Relaxed crystal structures

Sr2LuBiO6 (P21/c), no spin, relaxed in r2SCAN:
{"group": "P2_1/n", "cell": {"a": 5.858, "b": 5.949, "c": 8.328, "beta": 89.92}, "sites": [["Bi", "2a", 0, 0, 0], ["Lu", "2d", 0, 0, 0.5], ["Sr", "4e", 0.5097, 0.9599, 0.2501], ["O", "4e", 0.0859, 0.0271, 0.2445], ["O", "4e", 0.7138, 0.2044, 0.0449], ["O", "4e", 0.2018, 0.2859, 0.9538]]}

Sr2LuSbO6 (P21/c), no spin, relaxed in r2SCAN:
{"group": "P2_1/n", "cell": {"a": 5.78, "b": 5.807, "c": 8.182, "beta": 89.84}, "sites": [["Sb", "2a", 0, 0, 0], ["Lu", "2d", 0, 0, 0.5], ["Sr", "4e", 0.5063, 0.9716, 0.2505], ["O", "4e", 0.07, 0.0159, 0.2376], ["O", "4e", 0.7299, 0.206, 0.0363], ["O", "4e", 0.2035, 0.2716, 0.9623]]}
